Relaxed structures from a DFT study of Al on N's site in AlN (P63mc)

They can include metastable forms and reference structures, such as a clean host or a free molecule. Learned potentials proposed many of the starting structures, and made any amorphous part.

A periodic cell (Al151N149, charge +1, net moment 3 μB), relaxed in DD-r2SCAN (23.6% exact exchange):
300
Lattice="15.468 0 0 -7.734 13.3956 0 0 0 14.8518" pbc="T T T"
Al -0.006 1.783 0.002
Al 9.284 1.783 0.002
Al 12.373 1.786 0.001
Al -1.553 4.463 0.002
Al 10.831 4.463 0.002
Al -3.095 7.146 0
Al -4.639 9.825 0.001
Al -1.551 9.825 0.001
Al -6.187 12.502 0
Al -3.095 12.499 0.001
Al -0.003 12.502 0
Al 3.092 12.508 0.002
Al 6.186 12.508 0.002
Al 4.639 6.251 1.625
N 4.639 4.385 1.755
N 3.023 7.185 1.755
N 6.255 7.185 1.755
N -0.001 1.788 1.893
N 3.089 1.778 1.887
N 6.189 1.778 1.887
N 9.28 1.788 1.893
N 12.373 1.786 1.891
N -1.547 4.465 1.893
N 1.555 4.471 1.889
N 7.723 4.471 1.889
N 10.825 4.465 1.893
N -3.095 7.147 1.888
N -0.01 7.146 1.887
N 9.288 7.146 1.887
N -4.64 9.825 1.891
N -1.55 9.825 1.891
N 1.54 9.831 1.887
N 4.639 9.813 1.889
N 7.738 9.831 1.887
N -6.187 12.502 1.888
N -3.095 12.5 1.891
N -0.003 12.502 1.888
N 3.094 12.502 1.893
N 6.184 12.502 1.893
Al 1.541 0.888 2.472
Al 4.639 0.888 2.472
Al 7.737 0.888 2.472
Al 10.828 0.894 2.476
Al 13.918 0.894 2.476
Al 0.001 3.574 2.478
Al 3.097 3.565 2.464
Al 6.181 3.565 2.464
Al 9.277 3.574 2.478
Al 12.373 3.57 2.476
Al -1.554 6.25 2.472
Al 1.541 6.259 2.464
Al 7.737 6.259 2.464
Al 10.832 6.25 2.472
Al -3.095 8.931 2.473
Al -0.006 8.933 2.472
Al 3.083 8.93 2.464
Al 6.195 8.93 2.464
Al 9.284 8.933 2.472
Al -4.642 11.61 2.473
Al -1.548 11.61 2.473
Al 1.543 11.616 2.472
Al 4.639 11.607 2.478
Al 7.735 11.616 2.472
Al 4.639 6.252 4.001
N 1.53 0.876 4.363
N 4.639 0.881 4.371
N 7.748 0.876 4.363
N 10.829 0.895 4.366
N 13.917 0.895 4.366
N 3.064 3.502 4.369
N 6.214 3.502 4.369
N 0.002 3.574 4.371
N 9.276 3.574 4.371
N 12.373 3.569 4.366
N -1.571 6.246 4.363
N 10.849 6.246 4.363
N 1.471 6.262 4.369
N 7.807 6.262 4.369
N -3.095 8.931 4.366
N -0.012 8.937 4.371
N 9.29 8.937 4.371
N 3.046 8.99 4.369
N 6.232 8.99 4.369
N -4.642 11.61 4.366
N -1.548 11.61 4.366
N 1.538 11.632 4.363
N 4.639 11.606 4.371
N 7.74 11.632 4.363
Al -0.006 1.785 4.949
Al 9.284 1.785 4.949
Al -1.551 4.462 4.949
Al 10.83 4.462 4.949
Al 3.094 12.507 4.949
Al 6.185 12.507 4.949
Al 3.066 1.729 4.956
Al 6.212 1.729 4.956
Al 12.373 1.786 4.95
Al 1.548 4.467 4.961
Al 7.73 4.467 4.961
Al -3.095 7.147 4.953
Al -0.064 7.151 4.956
Al 9.342 7.151 4.956
Al -4.632 9.829 4.952
Al -1.558 9.829 4.952
Al 4.639 9.821 4.961
Al 1.508 9.875 4.956
Al 7.77 9.875 4.956
Al -6.186 12.502 4.953
Al -3.095 12.492 4.952
Al -0.003 12.502 4.953
Al 4.639 4.163 5.1
Al 2.83 7.296 5.1
Al 6.448 7.296 5.1
N -0.001 1.785 6.84
N 3.089 1.778 6.85
N 6.189 1.778 6.85
N 9.279 1.785 6.84
N 12.373 1.786 6.841
N -1.549 4.466 6.84
N 10.827 4.466 6.84
N -3.095 7.147 6.843
N -0.01 7.146 6.85
N 9.288 7.146 6.85
N -4.639 9.825 6.842
N -1.551 9.825 6.842
N 1.54 9.831 6.85
N 7.738 9.831 6.85
N -6.186 12.501 6.843
N -3.095 12.5 6.842
N -0.004 12.501 6.843
N 3.091 12.503 6.84
N 6.187 12.503 6.84
N 4.639 4.415 6.93
N 1.549 4.468 6.858
N 7.729 4.468 6.858
N 3.049 7.17 6.93
N 6.229 7.17 6.93
N 4.639 9.819 6.858
Al 1.538 0.887 7.432
Al 4.639 0.885 7.432
Al 7.74 0.887 7.432
Al 10.828 0.894 7.426
Al 13.918 0.894 7.426
Al -0.009 3.568 7.425
Al 9.287 3.568 7.425
Al 12.373 3.57 7.425
Al -1.557 6.249 7.432
Al 10.836 6.249 7.432
Al 4.639 6.251 7.407
Al -3.095 8.932 7.429
Al -0.009 8.935 7.432
Al 9.287 8.935 7.432
Al -4.641 11.609 7.429
Al -1.549 11.609 7.429
Al 1.543 11.619 7.432
Al 4.639 11.619 7.425
Al 7.735 11.619 7.432
Al 3.067 3.55 7.478
Al 6.211 3.55 7.478
Al 1.513 6.241 7.478
Al 7.765 6.241 7.478
Al 3.085 8.964 7.478
Al 6.193 8.964 7.478
N 1.542 0.891 9.318
N 4.639 0.889 9.319
N 7.736 0.891 9.318
N 10.827 0.894 9.316
N 13.919 0.894 9.316
N -0.008 3.569 9.314
N 9.286 3.569 9.314
N 12.373 3.571 9.316
N -1.552 6.249 9.318
N 10.83 6.249 9.318
N 4.639 6.251 9.321
N -3.095 8.93 9.318
N -0.005 8.933 9.319
N 9.283 8.933 9.319
N -4.642 11.61 9.318
N -1.548 11.61 9.318
N 1.545 11.614 9.318
N 4.639 11.617 9.314
N 7.733 11.614 9.318
N 3.085 3.566 9.355
N 6.193 3.566 9.355
N 1.536 6.249 9.355
N 7.742 6.249 9.355
N 3.09 8.94 9.355
N 6.188 8.94 9.355
Al -0.005 1.784 9.903
Al 3.09 1.77 9.908
Al 6.188 1.77 9.908
Al 9.283 1.784 9.903
Al 12.373 1.786 9.901
Al -1.552 4.463 9.903
Al 1.529 4.456 9.912
Al 4.639 4.467 9.913
Al 7.749 4.456 9.912
Al 10.83 4.463 9.903
Al -3.095 7.146 9.904
Al 3.094 7.144 9.913
Al 6.184 7.144 9.913
Al -0.017 7.151 9.908
Al 9.295 7.151 9.908
Al -4.638 9.826 9.904
Al -1.552 9.826 9.904
Al 1.532 9.834 9.908
Al 4.639 9.843 9.912
Al 7.746 9.834 9.908
Al -6.188 12.502 9.904
Al -3.095 12.499 9.904
Al -0.002 12.502 9.904
Al 3.092 12.507 9.903
Al 6.186 12.507 9.903
N -0.003 1.784 11.793
N 3.092 1.771 11.79
N 6.186 1.771 11.79
N 9.281 1.784 11.793
N 12.373 1.786 11.792
N -1.551 4.465 11.793
N 1.531 4.457 11.788
N 4.639 4.47 11.826
N 7.747 4.457 11.788
N 10.829 4.465 11.793
N -3.095 7.146 11.792
N 3.096 7.142 11.826
N 6.182 7.142 11.826
N -0.015 7.152 11.79
N 9.293 7.152 11.79
N -4.639 9.825 11.793
N -1.551 9.825 11.793
N 1.532 9.832 11.79
N 4.639 9.84 11.788
N 7.746 9.832 11.79
N -6.187 12.502 11.792
N -3.095 12.499 11.793
N -0.003 12.502 11.792
N 3.091 12.505 11.793
N 6.187 12.505 11.793
Al 3.07 3.554 12.347
Al 6.208 3.554 12.347
Al 1.518 6.241 12.347
Al 7.76 6.241 12.347
Al 3.087 8.959 12.347
Al 6.191 8.959 12.347
Al 1.54 0.888 12.377
Al 4.639 0.885 12.378
Al 7.738 0.888 12.377
Al 10.828 0.894 12.378
Al 13.918 0.894 12.378
Al -0.013 3.566 12.381
Al 9.291 3.566 12.381
Al 12.373 3.571 12.378
Al -1.555 6.25 12.377
Al 10.833 6.25 12.377
Al 4.639 6.251 12.399
Al -3.095 8.931 12.377
Al -0.009 8.935 12.378
Al 9.287 8.935 12.378
Al -4.641 11.609 12.377
Al -1.549 11.609 12.377
Al 1.543 11.617 12.377
Al 4.639 11.623 12.381
Al 7.735 11.617 12.377
N 3.058 3.544 14.226
N 6.22 3.544 14.226
N 1.504 6.236 14.226
N 7.775 6.236 14.226
N 3.085 8.975 14.226
N 6.193 8.975 14.226
N 1.538 0.887 14.266
N 4.639 0.892 14.268
N 7.74 0.887 14.266
N 10.828 0.894 14.269
N 13.918 0.894 14.269
N -0.009 3.568 14.27
N 9.287 3.568 14.27
N 12.373 3.57 14.269
N -1.557 6.248 14.266
N 10.835 6.248 14.266
N -3.095 8.931 14.268
N -0.003 8.931 14.268
N 9.281 8.931 14.268
N -4.642 11.61 14.268
N -1.548 11.61 14.268
N 1.544 11.619 14.266
N 4.639 11.619 14.27
N 7.734 11.619 14.266
N 4.639 6.251 14.391
Al 4.639 4.335 14.733
Al 2.98 7.21 14.733
Al 6.299 7.21 14.733
Al 3.081 1.766 14.849
Al 6.197 1.766 14.849
Al 1.534 4.459 14.842
Al 7.744 4.459 14.842
Al -0.024 7.145 14.849
Al 9.302 7.145 14.849
Al 1.533 9.843 14.849
Al 4.639 9.837 14.842
Al 7.745 9.843 14.849

A periodic cell (Al151N149, net moment 2 μB), relaxed in DD-r2SCAN (23.6% exact exchange):
300
Lattice="15.468 0 0 -7.734 13.3956 0 0 0 14.8518" pbc="T T T"
Al -0.003 1.785 0.004
Al 9.282 1.785 0.004
Al 12.374 1.786 0.003
Al -1.549 4.464 0.005
Al 10.829 4.464 0.004
Al -3.094 7.145 0.002
Al -4.641 9.824 0.002
Al -1.548 9.824 0.002
Al -6.187 12.502 0.001
Al -3.094 12.502 0.002
Al -0.001 12.502 0.002
Al 3.093 12.505 0.005
Al 6.186 12.505 0.004
N 4.64 4.362 1.71
N 3.006 7.194 1.712
N 6.274 7.195 1.711
N -0.001 1.789 1.895
N 3.088 1.779 1.887
N 6.191 1.779 1.887
N 9.281 1.789 1.895
N 12.374 1.786 1.892
N -1.546 4.463 1.895
N 1.559 4.472 1.887
N 7.721 4.472 1.887
N 10.825 4.463 1.895
Al 4.641 6.249 1.886
N -3.094 7.146 1.889
N -0.008 7.144 1.887
N 9.288 7.144 1.887
N -4.639 9.824 1.892
N -1.549 9.824 1.892
N 1.543 9.831 1.887
N 4.64 9.809 1.887
N 7.737 9.831 1.887
N -6.187 12.502 1.889
N -3.094 12.501 1.892
N -0.002 12.502 1.889
N 3.096 12.502 1.895
N 6.184 12.502 1.895
Al 1.544 0.891 2.47
Al 4.64 0.893 2.469
Al 7.735 0.891 2.47
Al 10.828 0.894 2.476
Al 13.919 0.894 2.476
Al 0.01 3.578 2.477
Al 3.115 3.578 2.46
Al 6.164 3.578 2.46
Al 9.27 3.578 2.477
Al 12.374 3.571 2.476
Al -1.55 6.251 2.47
Al 1.563 6.267 2.461
Al 7.717 6.268 2.46
Al 10.829 6.251 2.47
Al -3.094 8.93 2.473
Al 0 8.93 2.47
Al 3.087 8.908 2.46
Al 6.192 8.908 2.46
Al 9.28 8.93 2.469
Al -4.642 11.61 2.473
Al -1.547 11.61 2.473
Al 1.546 11.612 2.47
Al 4.64 11.598 2.477
Al 7.734 11.612 2.47
Al 4.639 6.252 4.167
N 1.53 0.875 4.362
N 4.64 0.879 4.371
N 7.75 0.875 4.362
N 10.83 0.895 4.367
N 13.917 0.895 4.367
N 3.07 3.5 4.371
N 6.209 3.5 4.371
N 0.006 3.576 4.372
N 9.273 3.576 4.372
N 12.374 3.569 4.367
N -1.571 6.246 4.362
N 10.851 6.246 4.362
N 1.473 6.268 4.371
N 7.807 6.268 4.371
N -3.094 8.931 4.367
N -0.013 8.938 4.371
N 9.292 8.938 4.371
N 3.042 8.986 4.371
N 6.237 8.986 4.371
N -4.641 11.609 4.367
N -1.548 11.609 4.367
N 1.539 11.633 4.362
N 4.64 11.601 4.372
N 7.741 11.633 4.362
Al -0.004 1.787 4.947
Al 9.283 1.787 4.947
Al -1.548 4.462 4.947
Al 10.828 4.462 4.947
Al 3.095 12.505 4.947
Al 6.184 12.505 4.947
Al 3.067 1.73 4.953
Al 6.213 1.73 4.953
Al 12.374 1.786 4.95
Al 1.56 4.473 4.96
Al 7.719 4.473 4.96
Al -3.094 7.146 4.951
Al -0.062 7.15 4.953
Al 9.341 7.15 4.953
Al -4.632 9.829 4.952
Al -1.556 9.829 4.952
Al 4.64 9.807 4.96
Al 1.511 9.874 4.953
Al 7.769 9.874 4.953
Al -6.186 12.502 4.951
Al -3.094 12.492 4.952
Al -0.002 12.502 4.951
Al 4.639 4.154 5.137
Al 2.825 7.3 5.14
Al 6.455 7.3 5.139
N -0.002 1.784 6.84
N 3.085 1.769 6.848
N 6.194 1.769 6.848
N 9.281 1.784 6.84
N 12.374 1.786 6.842
N -1.55 4.466 6.84
N 10.829 4.466 6.84
N -3.094 7.148 6.842
N -0.02 7.146 6.849
N 9.299 7.146 6.849
N -4.637 9.826 6.843
N -1.552 9.826 6.843
N 1.535 9.839 6.849
N 7.744 9.839 6.849
N -6.185 12.501 6.842
N -3.094 12.498 6.843
N -0.004 12.501 6.842
N 3.091 12.505 6.84
N 6.188 12.505 6.84
N 1.548 4.467 6.86
N 7.731 4.467 6.86
N 4.64 9.821 6.86
N 4.64 4.37 6.973
N 3.009 7.193 6.976
N 6.269 7.192 6.975
Al 4.639 6.252 7.314
Al 1.538 0.884 7.431
Al 4.64 0.885 7.43
Al 7.742 0.884 7.431
Al 10.829 0.894 7.425
Al 13.919 0.894 7.425
Al -0.009 3.568 7.423
Al 9.288 3.568 7.423
Al 12.374 3.57 7.425
Al -1.56 6.249 7.431
Al 10.839 6.249 7.431
Al -3.094 8.932 7.429
Al -0.008 8.935 7.431
Al 9.287 8.935 7.431
Al -4.64 11.609 7.429
Al -1.548 11.609 7.429
Al 1.542 11.621 7.431
Al 4.64 11.619 7.423
Al 7.737 11.621 7.431
Al 3.061 3.539 7.487
Al 6.218 3.539 7.487
Al 1.5 6.24 7.488
Al 7.778 6.241 7.488
Al 3.08 8.976 7.488
Al 6.2 8.975 7.488
N 1.541 0.889 9.319
N 4.64 0.888 9.318
N 7.739 0.889 9.319
N 10.828 0.894 9.316
N 13.919 0.894 9.316
N -0.012 3.566 9.313
N 9.291 3.566 9.312
N 12.374 3.571 9.316
N -1.554 6.249 9.319
N 10.833 6.249 9.319
N 4.64 6.251 9.279
N -3.094 8.93 9.319
N -0.005 8.933 9.318
N 9.285 8.933 9.318
N -4.641 11.61 9.319
N -1.547 11.61 9.319
N 1.545 11.617 9.319
N 4.64 11.622 9.313
N 7.734 11.617 9.319
N 3.074 3.557 9.358
N 6.205 3.557 9.358
N 1.524 6.243 9.359
N 7.756 6.243 9.359
N 3.089 8.954 9.359
N 6.19 8.954 9.359
Al -0.005 1.784 9.904
Al 3.09 1.768 9.911
Al 6.189 1.768 9.911
Al 9.284 1.784 9.904
Al 12.374 1.786 9.903
Al -1.552 4.463 9.904
Al 1.526 4.453 9.913
Al 4.64 4.472 9.879
Al 7.754 4.453 9.913
Al 10.831 4.463 9.904
Al -3.094 7.145 9.907
Al 3.099 7.141 9.879
Al 6.181 7.141 9.879
Al -0.018 7.151 9.911
Al 9.297 7.151 9.911
Al -4.638 9.825 9.905
Al -1.551 9.825 9.906
Al 1.532 9.835 9.911
Al 4.64 9.847 9.914
Al 7.748 9.835 9.911
Al -6.187 12.502 9.907
Al -3.094 12.499 9.905
Al -0.001 12.502 9.907
Al 3.093 12.507 9.904
Al 6.187 12.507 9.904
N -0.003 1.784 11.794
N 3.092 1.767 11.789
N 6.187 1.767 11.789
N 9.282 1.784 11.794
N 12.374 1.786 11.794
N -1.55 4.465 11.794
N 1.528 4.455 11.784
N 4.64 4.465 11.789
N 7.751 4.455 11.784
N 10.83 4.465 11.794
N -3.094 7.146 11.795
N 3.093 7.145 11.789
N 6.187 7.145 11.789
N -0.017 7.153 11.789
N 9.297 7.153 11.789
N -4.637 9.826 11.794
N -1.551 9.826 11.794
N 1.53 9.834 11.789
N 4.64 9.844 11.784
N 7.749 9.834 11.789
N -6.187 12.502 11.795
N -3.094 12.499 11.794
N -0.002 12.502 11.795
N 3.092 12.505 11.794
N 6.187 12.505 11.794
Al 3.077 3.559 12.336
Al 6.203 3.559 12.336
Al 1.527 6.244 12.337
Al 7.753 6.244 12.336
Al 3.089 8.951 12.337
Al 6.19 8.951 12.337
Al 1.543 0.889 12.381
Al 4.64 0.886 12.38
Al 7.737 0.889 12.381
Al 10.828 0.894 12.381
Al 13.92 0.894 12.381
Al -0.009 3.567 12.384
Al 9.288 3.567 12.384
Al 12.374 3.571 12.381
Al -1.552 6.25 12.381
Al 4.64 6.251 12.362
Al 10.832 6.25 12.381
Al -3.094 8.931 12.38
Al -0.007 8.934 12.381
Al 9.286 8.934 12.38
Al -4.64 11.609 12.38
Al -1.548 11.609 12.38
Al 1.545 11.614 12.381
Al 4.64 11.619 12.384
Al 7.735 11.614 12.381
N 3.062 3.549 14.211
N 6.218 3.549 14.21
N 1.511 6.236 14.211
N 7.768 6.236 14.211
N 3.089 8.968 14.211
N 6.191 8.969 14.211
N 1.541 0.889 14.269
N 4.64 0.892 14.268
N 7.739 0.889 14.269
N 10.828 0.894 14.271
N 13.919 0.894 14.271
N -0.007 3.568 14.272
N 9.287 3.568 14.272
N 12.374 3.571 14.271
N -1.554 6.249 14.269
N 10.833 6.249 14.269
N 4.64 6.251 14.291
N -3.094 8.931 14.269
N -0.002 8.931 14.269
N 9.281 8.931 14.268
N -4.641 11.609 14.269
N -1.548 11.609 14.269
N 1.545 11.616 14.269
N 4.64 11.617 14.272
N 7.734 11.616 14.269
Al 4.64 4.385 14.722
Al 3.024 7.184 14.724
Al 6.255 7.184 14.723
Al 3.087 1.781 14.848
Al 6.192 1.781 14.848
Al 1.545 4.465 14.836
Al 7.734 4.465 14.836
Al -0.007 7.142 14.848
Al 9.287 7.142 14.848
Al 1.545 9.831 14.848
Al 4.64 9.824 14.836
Al 7.734 9.831 14.848

A periodic cell (Al151N149, charge -1, net moment 1 μB), relaxed in DD-r2SCAN (23.6% exact exchange):
300
Lattice="15.468 0 0 -7.734 13.3956 0 0 0 14.8518" pbc="T T T"
Al 0 1.788 0.007
Al 9.279 1.788 0.007
Al 12.374 1.788 0.006
Al -1.546 4.466 0.007
Al 10.826 4.466 0.007
Al -3.094 7.144 0.003
Al -4.642 9.822 0.003
Al -1.546 9.822 0.003
Al -6.187 12.503 0.001
Al -3.094 12.502 0.003
Al -0.001 12.503 0.002
Al 3.093 12.505 0.006
Al 6.186 12.505 0.006
N 4.64 4.365 1.704
N 3.02 7.193 1.719
N 6.263 7.195 1.716
N 0.001 1.792 1.897
N 3.09 1.776 1.882
N 6.189 1.776 1.882
N 9.278 1.792 1.897
N 12.374 1.79 1.894
N -1.544 4.465 1.896
N 1.563 4.475 1.889
N 7.716 4.475 1.888
N 10.823 4.465 1.896
N -3.094 7.144 1.891
N -0.002 7.144 1.888
N 9.282 7.144 1.888
N -4.639 9.823 1.891
N -1.549 9.823 1.892
N 1.542 9.833 1.881
N 4.64 9.817 1.883
N 7.738 9.833 1.88
N -6.185 12.501 1.887
N -3.094 12.497 1.891
N -0.003 12.501 1.887
N 3.094 12.507 1.895
N 6.185 12.507 1.895
Al 4.643 6.247 2.003
Al 1.548 0.892 2.472
Al 4.64 0.892 2.471
Al 7.731 0.892 2.472
Al 10.826 0.898 2.479
Al 13.921 0.898 2.479
Al 0.017 3.583 2.483
Al 3.122 3.578 2.476
Al 6.157 3.578 2.476
Al 9.262 3.584 2.482
Al 12.373 3.576 2.479
Al -1.544 6.253 2.473
Al 1.578 6.271 2.472
Al 7.702 6.271 2.472
Al 10.824 6.253 2.473
Al -3.094 8.929 2.474
Al 0.004 8.931 2.471
Al 3.092 8.912 2.47
Al 6.188 8.912 2.47
Al 9.276 8.931 2.471
Al -4.642 11.608 2.474
Al -1.546 11.608 2.474
Al 1.545 11.612 2.472
Al 4.64 11.601 2.481
Al 7.735 11.612 2.472
Al 4.641 6.2 4.269
N 1.523 0.861 4.362
N 4.64 0.859 4.373
N 7.755 0.863 4.362
N 10.828 0.904 4.369
N 13.918 0.904 4.369
N 3.042 3.436 4.371
N 6.231 3.442 4.372
N 0.011 3.585 4.375
N 9.266 3.586 4.375
N 12.373 3.576 4.369
N -1.566 6.251 4.364
N 1.494 6.286 4.376
N 7.784 6.287 4.376
N 10.845 6.251 4.364
N -3.094 8.929 4.367
N -0.017 8.943 4.371
N 9.297 8.943 4.371
N 3.013 9.056 4.363
N 6.268 9.062 4.361
N -4.641 11.604 4.368
N -1.548 11.604 4.368
N 1.531 11.649 4.361
N 4.639 11.618 4.373
N 7.748 11.65 4.361
Al 0.003 1.793 4.946
Al 9.276 1.794 4.946
Al -1.542 4.467 4.947
Al 10.821 4.467 4.947
Al 4.64 9.809 4.95
Al 3.092 12.511 4.946
Al 6.187 12.511 4.946
Al 3.062 1.704 4.96
Al 6.216 1.707 4.96
Al 12.373 1.793 4.95
Al 1.59 4.481 4.956
Al 7.688 4.482 4.956
Al -3.094 7.145 4.952
Al -0.044 7.152 4.954
Al 9.323 7.153 4.954
Al -4.631 9.825 4.954
Al -1.557 9.825 4.954
Al 1.497 9.894 4.958
Al 7.784 9.896 4.958
Al -6.184 12.501 4.955
Al -3.094 12.482 4.955
Al -0.004 12.501 4.954
Al 4.633 4.133 5.113
Al 2.888 7.354 5.111
Al 6.389 7.359 5.107
N -0.001 1.784 6.841
N 9.28 1.784 6.841
N 12.373 1.789 6.843
N -1.55 4.467 6.841
N 10.829 4.467 6.841
N -3.094 7.147 6.843
N -0.024 7.148 6.849
N 9.304 7.148 6.849
N -4.636 9.824 6.846
N -1.553 9.824 6.846
N -6.184 12.497 6.847
N -3.094 12.489 6.847
N -0.004 12.498 6.846
N 3.089 12.51 6.841
N 6.19 12.51 6.841
N 3.081 1.748 6.856
N 6.198 1.748 6.856
N 1.551 4.464 6.859
N 7.727 4.465 6.859
N 1.529 9.848 6.854
N 4.64 9.829 6.857
N 7.751 9.848 6.854
N 4.639 4.322 6.99
N 2.997 7.209 6.969
N 6.282 7.209 6.966
Al 4.639 6.237 7.212
Al 1.535 0.879 7.436
Al 4.64 0.879 7.434
Al 7.744 0.879 7.435
Al 10.828 0.898 7.425
Al 13.919 0.898 7.425
Al -0.004 3.571 7.419
Al 9.282 3.571 7.419
Al 12.373 3.573 7.425
Al -1.558 6.25 7.43
Al 10.837 6.25 7.43
Al -3.094 8.929 7.431
Al -0.006 8.933 7.431
Al 9.285 8.933 7.431
Al -4.641 11.606 7.432
Al -1.548 11.606 7.432
Al 1.543 11.624 7.435
Al 4.64 11.621 7.419
Al 7.736 11.624 7.435
Al 3.062 3.525 7.483
Al 6.216 3.526 7.482
Al 1.508 6.245 7.47
Al 7.771 6.246 7.469
Al 3.08 8.978 7.482
Al 6.199 8.978 7.481
N 4.64 6.248 9.247
N 1.537 0.885 9.323
N 4.64 0.883 9.323
N 7.742 0.885 9.323
N 10.829 0.896 9.317
N 13.918 0.896 9.317
N -0.014 3.565 9.311
N 9.293 3.566 9.311
N 12.374 3.572 9.317
N -1.555 6.249 9.32
N 1.521 6.241 9.348
N 7.758 6.241 9.347
N 10.834 6.249 9.32
N -3.094 8.929 9.322
N -0.005 8.933 9.32
N 9.285 8.933 9.32
N -4.642 11.607 9.323
N -1.546 11.607 9.323
N 1.546 11.618 9.323
N 4.64 11.626 9.312
N 7.733 11.618 9.323
N 3.066 3.549 9.358
N 6.213 3.549 9.357
N 3.09 8.96 9.354
N 6.19 8.96 9.354
Al 4.64 4.473 9.846
Al 3.105 7.137 9.85
Al 6.174 7.137 9.85
Al -0.005 1.785 9.904
Al 3.089 1.766 9.91
Al 6.191 1.766 9.91
Al 9.284 1.786 9.904
Al 12.374 1.788 9.903
Al -1.551 4.464 9.903
Al 1.526 4.455 9.907
Al 7.753 4.455 9.906
Al 10.83 4.464 9.903
Al -3.094 7.143 9.908
Al -0.014 7.148 9.907
Al 9.293 7.148 9.906
Al -4.639 9.823 9.907
Al -1.55 9.823 9.907
Al 1.534 9.834 9.909
Al 4.64 9.848 9.909
Al 7.745 9.834 9.909
Al -6.188 12.501 9.91
Al -3.094 12.497 9.908
Al 0 12.501 9.91
Al 3.094 12.509 9.904
Al 6.186 12.509 9.904
N -0.003 1.785 11.795
N 3.092 1.765 11.789
N 6.188 1.765 11.789
N 9.282 1.785 11.795
N 12.374 1.788 11.795
N -1.55 4.465 11.795
N 1.528 4.457 11.78
N 4.64 4.462 11.764
N 7.751 4.457 11.779
N 10.829 4.465 11.794
N -3.094 7.145 11.796
N 3.092 7.145 11.766
N 6.188 7.146 11.765
N -0.016 7.152 11.787
N 9.296 7.152 11.787
N -4.637 9.824 11.795
N -1.551 9.824 11.795
N 1.531 9.834 11.789
N 4.64 9.845 11.781
N 7.749 9.834 11.788
N -6.187 12.501 11.797
N -3.094 12.496 11.795
N -0.002 12.501 11.797
N 3.092 12.507 11.794
N 6.187 12.507 11.794
Al 3.081 3.562 12.328
Al 6.198 3.562 12.328
Al 1.534 6.246 12.332
Al 4.64 6.25 12.336
Al 7.745 6.246 12.332
Al 3.091 8.944 12.331
Al 6.188 8.944 12.331
Al 1.543 0.89 12.382
Al 4.64 0.886 12.379
Al 7.736 0.89 12.382
Al 10.827 0.895 12.383
Al 13.92 0.895 12.383
Al -0.005 3.57 12.384
Al 9.285 3.57 12.384
Al 12.374 3.573 12.382
Al -1.55 6.251 12.382
Al 10.829 6.251 12.382
Al -3.094 8.93 12.381
Al -0.004 8.932 12.379
Al 9.284 8.932 12.379
Al -4.641 11.608 12.381
Al -1.548 11.608 12.381
Al 1.546 11.613 12.381
Al 4.64 11.618 12.384
Al 7.733 11.613 12.381
N 3.065 3.552 14.203
N 6.215 3.552 14.203
N 1.519 6.239 14.209
N 7.761 6.238 14.208
N 4.64 6.251 14.247
N 3.091 8.963 14.208
N 6.189 8.964 14.206
N 1.541 0.89 14.268
N 4.64 0.89 14.265
N 7.738 0.89 14.269
N 10.827 0.896 14.272
N 13.92 0.896 14.272
N -0.004 3.571 14.273
N 9.284 3.571 14.272
N 12.374 3.574 14.272
N -1.551 6.25 14.27
N 10.831 6.25 14.27
N -3.094 8.93 14.27
N -0.001 8.93 14.266
N 9.281 8.93 14.266
N -4.641 11.608 14.269
N -1.548 11.608 14.269
N 1.546 11.616 14.268
N 4.64 11.618 14.271
N 7.733 11.616 14.267
Al 4.64 4.403 14.724
Al 3.045 7.174 14.732
Al 6.235 7.175 14.73
Al 3.09 1.787 14.846
Al 6.189 1.787 14.847
Al 1.553 4.468 14.839
Al 7.726 4.468 14.838
Al 0.001 7.141 14.849
Al 9.279 7.141 14.849
Al 1.549 9.827 14.846
Al 4.64 9.822 14.836
Al 7.731 9.827 14.845
